Relaxed structures from a DFT study of an O vacancy near the interface of amorphous Al2O3 on amorphous InGaZnO4

They can include metastable forms and reference structures, such as a clean host or a free molecule. Learned potentials proposed many of the starting structures, and made any amorphous part.

A periodic cell (Al52Ga20In20O157Zn20, charge +2), relaxed in r2SCAN:
269
Lattice="11 0 0 0 11 0 0 0 25.6374" pbc="T T T"
O 7.559 9.463 0.236
O 0.272 9.908 0.248
Ga 8.311 3.723 0.32
In 2.579 3.929 0.512
Zn 6.971 0.238 0.743
Zn 3.565 0.523 0.702
O 5.695 7.176 0.696
In 9.399 9.078 1.038
Ga 5.697 5.286 1.089
O 8.962 5.304 1.104
In 3.573 7.484 1.127
O 5.853 3.22 1.192
In 10.935 6.128 1.151
O 1.389 7.708 1.171
O 3.842 5.354 1.383
O 9.092 2.653 1.649
O 3.1 2.17 1.704
Zn 10.996 2.902 1.667
O 3.294 9.869 1.728
O 0.4 0.966 1.758
Zn 1.421 9.633 1.85
O 0.93 4.497 2.197
O 5.792 0.283 2.43
O 8.707 10.62 2.439
O 9.597 7.527 2.527
Ga 5.72 2.123 2.585
O 6.37 5.56 2.898
Zn 8.405 5.808 2.937
Ga 10.278 0.337 3.049
O 4.26 7.697 3.154
Ga 2.801 2.037 3.489
Zn 8.8 2.921 3.523
O 0.295 9.731 3.466
In 4.188 9.897 3.605
O 1.008 6.713 3.79
O 7.087 2.148 3.862
O 4.551 2.721 3.922
Zn 4.927 4.729 3.963
Ga 1.312 4.878 4.004
Ga 10.662 7.965 3.963
In 7.29 10.929 4.133
O 1.536 3.018 4.33
O 9.317 4.586 4.293
Zn 2.829 7.12 4.322
In 5.97 7.33 4.374
O 2.859 0.464 4.467
O 10.025 1.483 4.474
O 5.926 9.414 4.604
O 3.165 5.183 4.659
O 7.872 6.941 5.041
Zn 1.414 10.11 5.02
O 2.871 8.867 5.141
Ga 5.779 2.509 5.461
O 8.659 10.088 5.49
Zn 0.102 2.951 5.636
O 6.123 4.328 5.585
O 10.61 8.174 5.764
O 6.587 0.973 6.002
O 0.848 4.917 6.006
In 8.232 5.042 5.987
O 4.933 6.809 6.212
In 9.656 0.6 6.446
In 2.78 4.135 6.526
Zn 2.801 0.926 6.569
O 4.176 2.451 6.576
In 8.622 8.272 6.596
Zn 0.263 6.588 6.74
O 0.683 10.802 6.674
O 9.7 2.701 7.017
In 3.814 8.365 6.954
O 1.561 2.484 7.133
O 4.098 10.501 7.27
O 9.389 6.35 7.396
Zn 5.593 5.401 7.486
O 1.683 7.771 7.598
In 6.367 10.801 7.649
O 7.394 4.509 7.85
O 6.972 8.786 7.79
Ga 0.715 9.368 7.841
O 8.385 0.517 8.152
Ga 4.332 2.514 8.469
O 3.973 4.346 8.46
In 8.028 2.631 8.575
In 0.185 3.109 8.633
O 9.994 9.176 8.559
O 6.03 2 8.834
Zn 8.588 5.554 9.03
O 4.101 8.447 9.063
Ga 3.846 10.342 9.181
O 3.348 1.198 9.292
O 5.64 6.151 9.314
O 1.86 9.856 9.286
Zn 2.162 7.84 9.588
O 10.901 1.304 9.651
O 9.447 3.872 9.654
In 6.207 8.156 9.661
O 5.718 10.411 9.722
O 1.521 4.125 9.866
In 9.349 0.014 9.974
Ga 9.782 8.026 10.041
Zn 1.595 0.573 10.074
O 0.306 7.087 10.202
O 8.179 7.098 10.176
Ga 4.322 5.307 10.322
Zn 6.184 1.155 10.624
O 8.097 1.581 10.618
O 2.964 6.583 10.817
Ga 2.074 3.114 11.331
O 9.668 9.432 11.274
In 1.03 5.66 11.451
O 2.067 1.364 11.737
In 9.364 2.891 11.681
O 3.599 4.087 11.663
O 3.348 9.423 11.848
O 5.385 6.028 11.94
Zn 7.443 6.24 11.926
O 5.866 8.569 11.941
Ga 4.204 7.598 11.966
O 0.311 3.685 12.147
O 5.257 1.231 12.258
O 8.29 4.569 12.346
Zn 4.951 10.369 12.487
O 10.137 1.17 12.787
Ga 9.78 8.885 13.048
O 8.28 7.724 13.142
Ga 0.935 1.128 13.156
Zn 4.457 4.898 13.3
O 0.547 8.202 13.299
Ga 2.288 9.098 13.349
O 3.26 7.354 13.497
O 0.839 5.579 13.552
Ga 5.976 2.055 13.697
Ga 6.694 8.443 13.735
O 7.823 2.205 13.793
O 5.956 3.875 13.911
Al 7.851 4.069 13.999
O 1.484 10.654 14.016
Al 0.243 3.998 14.087
O 6.269 10.193 14.076
O 1.233 2.541 14.246
O 9.531 9.914 14.525
Al 0.728 6.957 14.594
O 9.565 3.853 14.729
In 9.281 1.039 14.784
O 7.524 5.569 14.983
O 3.179 9.219 15.098
O 4.175 5.664 15.247
O 5.775 7.593 15.195
Al 3.705 7.493 15.313
O 5.369 1.457 15.379
O 10.244 7.199 15.489
O 2.026 6.769 15.727
Al 6.206 10.919 15.686
O 3.144 3.394 15.84
Al 5.882 5.668 15.772
Al 2.014 10.376 15.754
O 0.753 4.269 15.974
Al 8.692 6.466 16.012
Al 9.879 8.943 15.977
Al 1.486 2.502 16.054
Al 2.527 5.045 16.075
O 7.862 0.26 16.228
O 2.306 0.979 16.315
O 10.598 1.884 16.317
O 8.256 8.224 16.336
Al 4.649 2.743 16.437
O 0.483 9.616 16.404
Al 9.869 3.553 16.609
O 5.805 4.087 16.73
O 5.562 9.723 16.797
Al 6.578 8.206 16.923
O 8.986 5.114 17.138
O 8.134 2.775 17.172
O 6.712 6.374 17.323
O 4.001 7.622 17.284
Al 7.342 4.296 17.586
O 2.747 10.113 17.667
Al 7.944 1.131 17.772
O 2.557 5.193 17.846
O 4.333 1.923 17.947
Al 4.224 9.27 17.852
O 1.567 2.572 18.046
Al 0.989 9.55 18.131
Al 2.667 1.038 18.16
Al 2.775 6.852 18.35
O 10.357 3.486 18.456
O 6.528 0.525 18.647
O 1.411 7.913 18.581
O 10.24 9.078 18.649
O 9.382 0.804 18.744
Al 10.94 1.787 18.704
Al 1.213 4.289 18.668
O 6.796 8.48 18.704
O 0.927 0.202 18.843
O 0.161 5.713 18.915
Al 7.244 6.758 19.128
Al 9.497 5.01 19.219
O 7.512 4.7 19.3
O 8.981 6.792 19.314
Al 10.727 7.41 19.305
Al 5.156 1.492 19.487
O 4.585 9.317 19.633
Al 9.507 10.301 19.688
Al 6.417 9.944 19.794
O 3.37 0.859 19.894
O 3.499 6.714 19.959
O 5.991 6.361 20.332
O 1.933 4.218 20.361
O 0.491 1.912 20.471
O 6.017 2.782 20.474
O 8.016 10.181 20.531
Al 1.015 0.187 20.747
Al 6.187 4.602 20.789
Al 4.883 7.736 20.755
O 5.596 0.326 20.887
O 2.095 9.738 20.864
O 9.802 4.673 20.952
O 0.128 7.453 21.033
Al 3.794 10.447 20.966
Al 2.99 5.46 21.084
O 10.469 10.389 21.116
Al 1.343 2.99 21.508
O 6.239 8.752 21.462
O 4.419 4.564 21.663
Al 6.618 1.638 21.84
Al 0.084 5.761 21.835
Al 1.689 8.154 21.791
O 3.647 8.223 22.024
O 1.858 6.263 22.176
Al 7.614 9.604 22.154
O 8.283 2.325 22.27
O 7.212 4.842 22.309
Al 8.892 4.174 22.401
O 2.73 2.442 22.526
O 1.038 0.461 22.561
O 0.473 3.968 22.658
O 3.902 10.918 22.784
Al 4.173 3.362 22.943
Al 10.636 10.234 22.896
O 7.009 0.088 23.034
O 9.084 9.064 23.012
O 9.803 5.914 23.106
O 5.632 2.376 23.158
Al 2.507 0.84 23.335
O 0.797 8.847 23.296
Al 6.598 5.737 23.721
O 5.044 6.425 23.651
Al 4.157 7.893 23.662
Al 9.292 7.442 23.771
Al 5.377 10.815 23.78
Al 8.717 1.703 23.889
O 10.025 0.529 24.21
O 9.337 3.521 24.227
O 7.597 7.142 24.222
Al 0.12 3.931 24.347
O 5.371 9.107 24.272
O 4.074 3.458 24.717
O 2.852 8.048 24.819
O 2.168 0.523 24.999
Al 5.734 2.631 25.043
Al 1.06 8.384 25.03
O 6.702 4.586 25.113
O 7.525 1.94 25.214
O 1.015 5.152 25.226
O 10.282 7.649 25.241
Al 6.556 8.192 25.219
O 5.223 0.79 25.281
O 0.621 2.584 25.379
Al 0.456 0.747 25.515

A periodic cell (Al52Ga20In20O157Zn20, charge +2), relaxed in r2SCAN:
269
Lattice="11 0 0 0 11 0 0 0 25.6374" pbc="T T T"
O 7.557 9.465 0.233
O 0.273 9.909 0.244
Ga 8.314 3.74 0.312
In 2.588 3.926 0.514
Zn 3.562 0.516 0.706
O 5.7 7.179 0.706
Zn 6.976 0.242 0.752
In 9.398 9.081 1.029
Ga 5.698 5.287 1.094
In 3.576 7.49 1.129
O 5.835 3.218 1.185
O 8.977 5.294 1.164
In 10.945 6.13 1.163
O 1.391 7.711 1.17
O 3.842 5.357 1.389
O 9.097 2.644 1.615
O 3.103 2.166 1.728
Zn 10.997 2.904 1.657
O 3.293 9.86 1.726
O 0.404 0.969 1.755
Zn 1.42 9.638 1.847
O 0.95 4.48 2.209
O 5.765 0.278 2.425
O 8.697 10.63 2.42
O 9.616 7.537 2.528
Ga 5.638 2.117 2.57
O 6.381 5.551 2.901
Ga 10.269 0.343 3.038
Zn 8.411 5.853 2.979
O 4.267 7.701 3.155
Ga 2.762 2.048 3.515
Zn 8.713 2.925 3.45
O 0.297 9.744 3.464
In 4.2 9.907 3.6
O 7.032 2.153 3.831
O 1.03 6.721 3.776
O 4.517 2.74 3.932
Zn 4.936 4.735 3.971
Ga 1.373 4.896 3.994
Ga 10.684 7.976 3.96
In 7.298 10.945 4.133
Zn 2.846 7.137 4.342
O 9.979 1.506 4.434
O 1.535 3.038 4.424
O 9.356 4.484 4.378
In 5.979 7.338 4.366
O 2.86 0.465 4.465
O 5.947 9.416 4.591
O 3.181 5.2 4.678
O 7.913 6.922 4.963
Zn 1.426 10.115 5.015
O 2.891 8.88 5.148
Zn 10.806 3.214 5.43
Ga 5.774 2.505 5.454
O 8.698 10.109 5.468
O 6.132 4.327 5.58
O 10.623 8.175 5.757
O 6.605 0.977 5.986
O 0.836 4.939 6.018
In 8.189 5.061 6.005
O 4.968 6.827 6.211
In 9.705 0.633 6.426
In 2.733 4.062 6.496
Zn 2.789 0.918 6.592
O 4.197 2.441 6.573
In 8.636 8.295 6.573
O 0.705 10.805 6.671
Zn 0.265 6.605 6.764
O 9.717 2.721 7.002
In 3.838 8.377 6.96
O 1.654 2.45 7.266
O 4.111 10.512 7.284
O 9.366 6.365 7.38
Zn 5.565 5.395 7.502
O 1.694 7.783 7.598
In 6.387 10.822 7.651
O 6.98 8.795 7.76
O 7.377 4.512 7.866
Ga 0.731 9.382 7.851
O 8.418 0.529 8.129
Ga 4.331 2.506 8.468
O 3.993 4.337 8.481
In 8.038 2.633 8.567
In 0.199 3.121 8.608
O 10.005 9.18 8.552
O 6.043 1.974 8.803
Zn 8.584 5.561 9.032
O 4.112 8.452 9.067
Ga 3.872 10.341 9.2
O 5.641 6.167 9.317
O 1.871 9.87 9.289
O 3.41 1.188 9.361
O 9.456 3.882 9.636
Zn 2.171 7.851 9.591
O 10.907 1.325 9.658
In 6.227 8.164 9.65
O 5.758 10.396 9.723
O 1.512 4.148 9.878
In 9.364 0.025 9.964
Zn 1.614 0.607 10.05
Ga 9.789 8.037 10.039
O 0.312 7.096 10.197
O 8.186 7.108 10.173
Ga 4.322 5.303 10.315
Zn 6.189 1.158 10.614
O 8.103 1.589 10.605
O 2.972 6.591 10.815
Ga 2.069 3.126 11.333
O 9.67 9.442 11.269
In 1.036 5.67 11.45
O 2.062 1.375 11.736
In 9.373 2.897 11.665
O 3.594 4.095 11.671
O 3.363 9.429 11.841
O 5.391 6.025 11.939
Zn 7.444 6.243 11.925
O 5.876 8.567 11.946
Ga 4.216 7.597 11.963
O 0.305 3.693 12.154
O 5.273 1.232 12.253
O 8.292 4.57 12.341
Zn 4.967 10.37 12.485
O 10.134 1.173 12.784
Ga 9.786 8.891 13.043
O 8.29 7.726 13.142
Ga 0.933 1.133 13.15
Zn 4.458 4.897 13.298
O 0.555 8.209 13.291
Ga 2.299 9.107 13.341
O 3.267 7.364 13.495
O 0.853 5.583 13.552
Ga 5.982 2.059 13.695
Ga 6.703 8.445 13.735
O 7.827 2.21 13.798
O 5.959 3.878 13.912
Al 7.856 4.072 13.995
O 1.489 10.659 14.01
Al 0.244 4.004 14.083
O 6.279 10.195 14.077
O 1.228 2.543 14.248
O 9.536 9.918 14.523
Al 0.738 6.965 14.588
O 9.568 3.864 14.732
In 9.286 1.043 14.782
O 7.528 5.573 14.983
O 3.185 9.226 15.097
O 4.178 5.669 15.245
O 5.781 7.597 15.196
Al 3.709 7.499 15.311
O 5.373 1.459 15.377
O 10.252 7.204 15.483
O 2.031 6.776 15.727
Al 2.017 10.382 15.748
Al 6.212 10.923 15.685
O 3.146 3.398 15.838
Al 5.885 5.672 15.77
O 0.756 4.274 15.976
Al 8.703 6.468 16.003
Al 9.883 8.946 15.973
Al 1.487 2.506 16.052
Al 2.53 5.05 16.072
O 7.867 0.266 16.229
O 2.307 0.984 16.314
O 10.599 1.889 16.321
O 8.263 8.223 16.336
Al 4.653 2.747 16.433
O 0.487 9.621 16.401
Al 9.872 3.559 16.608
O 5.808 4.091 16.729
O 5.569 9.728 16.797
Al 6.583 8.208 16.922
O 8.991 5.123 17.139
O 8.137 2.784 17.174
O 6.711 6.376 17.327
O 4.004 7.628 17.282
Al 7.344 4.306 17.584
O 2.752 10.12 17.669
Al 7.949 1.139 17.771
O 2.56 5.198 17.844
Al 4.228 9.275 17.849
O 4.338 1.927 17.944
O 1.571 2.576 18.046
Al 0.993 9.556 18.127
Al 2.671 1.043 18.157
Al 2.778 6.858 18.345
O 10.361 3.493 18.456
O 6.533 0.531 18.648
O 1.414 7.92 18.581
O 10.243 9.084 18.648
O 9.384 0.81 18.745
Al 10.943 1.792 18.702
Al 1.216 4.294 18.665
O 6.801 8.485 18.704
O 0.93 0.206 18.844
O 0.166 5.72 18.917
Al 7.248 6.763 19.128
Al 9.501 5.016 19.217
O 7.515 4.706 19.301
O 8.985 6.798 19.317
Al 10.73 7.416 19.304
Al 5.16 1.499 19.484
O 4.588 9.324 19.632
Al 9.51 10.306 19.687
Al 6.421 9.95 19.791
O 3.374 0.868 19.892
O 3.502 6.719 19.956
O 5.995 6.367 20.335
O 1.935 4.222 20.36
O 0.493 1.915 20.472
O 6.02 2.788 20.475
O 8.019 10.185 20.53
Al 1.018 0.191 20.747
Al 6.192 4.608 20.788
Al 4.885 7.742 20.752
O 5.6 0.333 20.886
O 2.102 9.743 20.869
O 9.805 4.678 20.951
O 0.131 7.46 21.033
Al 3.799 10.458 20.962
Al 2.992 5.466 21.081
O 10.473 10.392 21.116
Al 1.345 2.994 21.506
O 6.239 8.758 21.464
O 4.421 4.572 21.664
Al 6.619 1.643 21.84
Al 0.086 5.765 21.831
Al 1.693 8.157 21.79
O 3.649 8.216 22.026
O 1.859 6.264 22.175
Al 7.616 9.608 22.153
O 8.286 2.33 22.274
O 7.215 4.845 22.312
Al 8.896 4.178 22.4
O 2.732 2.445 22.525
O 1.04 0.463 22.564
O 0.474 3.969 22.658
O 3.905 10.92 22.782
Al 4.175 3.367 22.941
Al 10.639 10.237 22.895
O 7.011 0.092 23.035
O 9.086 9.069 23.012
O 9.807 5.918 23.105
O 5.633 2.382 23.158
Al 2.511 0.843 23.334
O 0.798 8.848 23.297
Al 6.604 5.741 23.724
O 5.048 6.422 23.667
Al 4.158 7.889 23.663
Al 9.296 7.446 23.768
Al 5.378 10.812 23.78
Al 8.713 1.704 23.892
O 10.026 0.534 24.211
O 9.34 3.529 24.234
O 7.602 7.145 24.225
Al 0.125 3.934 24.348
O 5.369 9.104 24.273
O 4.075 3.461 24.716
O 2.853 8.045 24.819
O 2.172 0.527 24.999
Al 5.73 2.622 25.042
Al 1.062 8.383 25.029
O 6.718 4.6 25.126
O 7.518 1.942 25.211
O 1.014 5.151 25.238
O 10.282 7.646 25.243
Al 6.555 8.191 25.22
O 5.219 0.788 25.28
O 0.63 2.587 25.377
Al 0.459 0.748 25.511

A periodic cell (Al52Ga20In20O157Zn20, charge +2), relaxed in r2SCAN:
269
Lattice="11 0 0 0 11 0 0 0 25.6374" pbc="T T T"
O 7.572 9.473 0.248
Ga 8.302 3.747 0.322
O 0.282 9.92 0.274
In 2.587 3.952 0.489
Zn 6.95 0.251 0.675
Zn 3.55 0.533 0.673
O 5.705 7.193 0.704
Ga 5.705 5.304 1.088
O 8.964 5.324 1.123
In 3.572 7.495 1.11
In 9.408 9.085 1.073
O 5.875 3.225 1.186
In 10.935 6.145 1.169
O 1.387 7.713 1.175
O 3.85 5.364 1.376
O 3.087 2.205 1.637
O 9.074 2.662 1.642
O 3.343 9.811 1.608
Zn 10.982 2.912 1.651
O 0.412 0.986 1.769
Zn 1.463 9.636 1.866
O 0.905 4.499 2.229
O 5.844 0.282 2.384
O 8.781 10.597 2.499
Ga 5.781 2.115 2.573
O 9.636 7.547 2.585
O 6.378 5.559 2.904
Zn 8.432 5.821 2.965
Ga 10.352 0.32 3.093
O 4.245 7.694 3.149
Ga 2.816 2.038 3.425
Zn 8.813 2.886 3.521
O 0.39 9.744 3.532
In 4.273 9.888 3.487
O 1.034 6.742 3.841
O 7.11 2.103 3.897
O 4.569 2.712 3.873
Zn 4.922 4.712 3.945
Ga 1.329 4.893 4.005
Ga 10.711 8.014 4.024
In 7.341 10.902 4.147
O 2.917 0.38 4.151
O 9.303 4.549 4.307
In 5.973 7.31 4.347
O 1.639 3.02 4.402
Zn 2.843 7.168 4.378
O 10.075 1.471 4.513
O 5.987 9.379 4.519
O 3.178 5.214 4.658
Zn 1.607 10.251 5.023
O 7.872 6.914 5.054
O 2.967 8.9 5.221
Ga 5.723 2.431 5.438
O 8.718 10.059 5.505
Zn 0.067 2.948 5.628
O 6.075 4.262 5.583
O 10.625 8.161 5.85
O 6.464 0.863 5.993
O 0.808 4.868 5.958
In 8.192 5.002 5.977
O 4.991 6.842 6.219
In 2.747 4.029 6.415
In 9.715 0.538 6.5
O 4.101 2.332 6.542
In 8.592 8.249 6.622
Zn 0.202 6.496 6.727
O 0.787 10.751 6.73
In 3.844 8.348 7.022
O 9.697 2.61 7.052
Zn 2.595 0.873 7.212
O 1.48 2.491 7.202
Zn 5.594 5.386 7.418
O 9.335 6.301 7.41
O 1.708 7.635 7.599
O 3.96 10.466 7.625
In 6.23 10.807 7.73
O 7.378 4.408 7.819
O 6.926 8.802 7.816
Ga 0.709 9.213 7.771
O 8.319 0.421 8.137
O 3.983 4.407 8.309
Ga 4.43 2.609 8.357
In 8.042 2.55 8.54
O 10.011 9.052 8.544
O 6.033 1.917 8.794
In 0.15 2.996 8.751
Zn 8.518 5.474 9.039
O 4.132 8.2 9.146
O 5.821 6.045 9.305
O 1.832 9.684 9.337
O 3.293 1.521 9.365
O 10.87 1.056 9.475
Zn 2.109 7.518 9.545
Ga 3.771 10.005 9.558
O 9.402 3.786 9.673
In 6.28 8.074 9.674
O 5.633 10.352 9.85
O 1.568 3.886 9.998
Ga 9.866 7.913 10.044
In 9.251 10.906 9.957
O 0.312 6.856 10.216
O 8.223 7.057 10.194
Zn 1.383 0.259 10.254
Ga 4.479 5.277 10.292
Zn 6.11 1.165 10.626
O 8.032 1.486 10.611
Ga 2.772 2.692 10.773
O 2.997 6.387 10.843
O 9.742 9.359 11.24
O 4.054 3.822 11.395
In 1 5.328 11.449
O 2.009 1.31 11.671
O 3.381 9.475 11.656
In 9.147 2.823 11.773
Ga 4.198 7.543 11.913
O 5.391 6.033 11.957
Zn 7.481 6.265 11.957
O 5.867 8.529 11.97
O 5.192 1.206 12.269
O 10.858 3.791 12.283
O 8.029 4.512 12.349
Zn 5.045 10.318 12.461
O 10.105 1.077 12.763
Ga 9.803 8.888 13.039
Ga 0.901 1.232 13.11
O 8.291 7.73 13.146
Zn 4.543 4.835 13.247
O 0.577 8.235 13.25
Ga 2.306 9.18 13.273
O 3.257 7.499 13.445
O 1.023 5.521 13.565
Ga 5.963 1.991 13.707
O 7.823 2.186 13.76
Ga 6.707 8.431 13.768
O 1.504 10.722 13.941
O 5.895 3.786 14.024
Al 7.76 4.072 14.042
Al 0.134 4.043 14.077
O 6.305 10.2 14.077
O 1.153 2.599 14.232
Al 0.778 6.963 14.502
O 9.516 9.887 14.527
In 9.29 1.004 14.781
O 9.467 3.944 14.784
O 7.441 5.6 14.986
O 3.205 9.301 15.054
O 4.152 5.71 15.169
O 5.761 7.632 15.215
Al 3.696 7.558 15.286
O 5.348 1.439 15.393
O 10.262 7.179 15.385
O 2.026 6.835 15.696
Al 2.005 10.421 15.7
Al 6.206 10.92 15.7
O 3.111 3.429 15.803
Al 5.821 5.725 15.818
Al 8.722 6.437 15.927
Al 1.441 2.548 16.033
O 0.7 4.304 15.984
Al 2.489 5.087 16.018
Al 9.9 8.907 15.961
O 7.859 0.282 16.228
O 2.255 1.019 16.287
O 10.546 1.918 16.298
O 8.279 8.176 16.326
Al 4.62 2.776 16.407
O 0.493 9.625 16.361
Al 9.814 3.582 16.621
O 5.749 4.133 16.753
O 5.577 9.726 16.806
Al 6.604 8.216 16.944
O 8.944 5.161 17.146
O 8.081 2.82 17.179
O 3.974 7.657 17.255
O 6.637 6.399 17.369
Al 7.294 4.35 17.599
O 2.745 10.156 17.639
Al 7.927 1.17 17.768
O 2.534 5.229 17.798
Al 4.212 9.297 17.835
O 4.305 1.954 17.921
O 1.536 2.602 18.027
Al 2.645 1.07 18.132
Al 0.985 9.581 18.095
Al 2.759 6.88 18.323
O 10.322 3.513 18.453
O 6.508 0.556 18.631
Al 1.194 4.326 18.631
O 1.401 7.948 18.564
O 10.226 9.104 18.608
O 9.365 0.835 18.735
Al 10.921 1.819 18.705
O 6.822 8.517 18.713
O 0.911 0.226 18.822
O 0.141 5.746 18.887
Al 7.237 6.789 19.149
Al 9.481 5.044 19.221
O 7.499 4.737 19.314
O 8.973 6.824 19.342
Al 10.718 7.441 19.295
Al 5.135 1.527 19.464
O 4.577 9.341 19.615
Al 9.495 10.321 19.665
Al 6.408 9.978 19.787
O 3.351 0.891 19.871
O 3.488 6.738 19.932
O 1.914 4.247 20.333
O 5.98 6.395 20.348
O 0.48 1.932 20.462
O 6.006 2.809 20.458
O 8.007 10.223 20.523
Al 1.007 0.204 20.728
Al 4.867 7.766 20.744
Al 6.175 4.63 20.788
O 5.577 0.358 20.868
O 9.803 4.697 20.95
O 2.096 9.76 20.855
Al 3.786 10.485 20.942
O 0.13 7.479 21.02
Al 2.977 5.486 21.059
O 10.466 10.394 21.091
O 6.223 8.79 21.45
Al 1.334 3.019 21.489
O 4.405 4.59 21.645
Al 6.61 1.661 21.824
Al 0.079 5.787 21.83
Al 1.686 8.176 21.786
O 3.637 8.227 22.019
Al 7.608 9.628 22.141
O 1.852 6.28 22.164
O 8.281 2.344 22.26
O 7.207 4.862 22.306
Al 8.887 4.195 22.394
O 1.023 0.479 22.54
O 2.722 2.464 22.508
O 0.47 3.987 22.655
O 3.887 10.935 22.764
Al 4.167 3.386 22.925
Al 10.628 10.251 22.878
O 6.992 0.105 23.018
O 9.075 9.085 22.998
O 5.63 2.407 23.139
O 9.803 5.943 23.104
Al 2.491 0.861 23.314
O 0.785 8.866 23.294
Al 6.599 5.758 23.719
O 5.04 6.433 23.658
Al 4.149 7.898 23.656
Al 9.289 7.469 23.772
Al 5.36 10.822 23.756
Al 8.721 1.725 23.879
O 10.019 0.538 24.203
O 9.328 3.545 24.221
O 7.594 7.165 24.218
Al 0.111 3.943 24.344
O 5.362 9.118 24.27
O 4.08 3.488 24.697
O 2.833 8.033 24.798
O 2.151 0.539 24.975
Al 5.73 2.648 25.024
Al 1.053 8.4 25.033
O 6.708 4.609 25.114
O 5.21 0.81 25.248
O 7.52 1.952 25.194
O 1.005 5.154 25.242
Al 6.557 8.212 25.221
O 10.273 7.669 25.251
O 0.593 2.59 25.374
Al 0.449 0.753 25.518
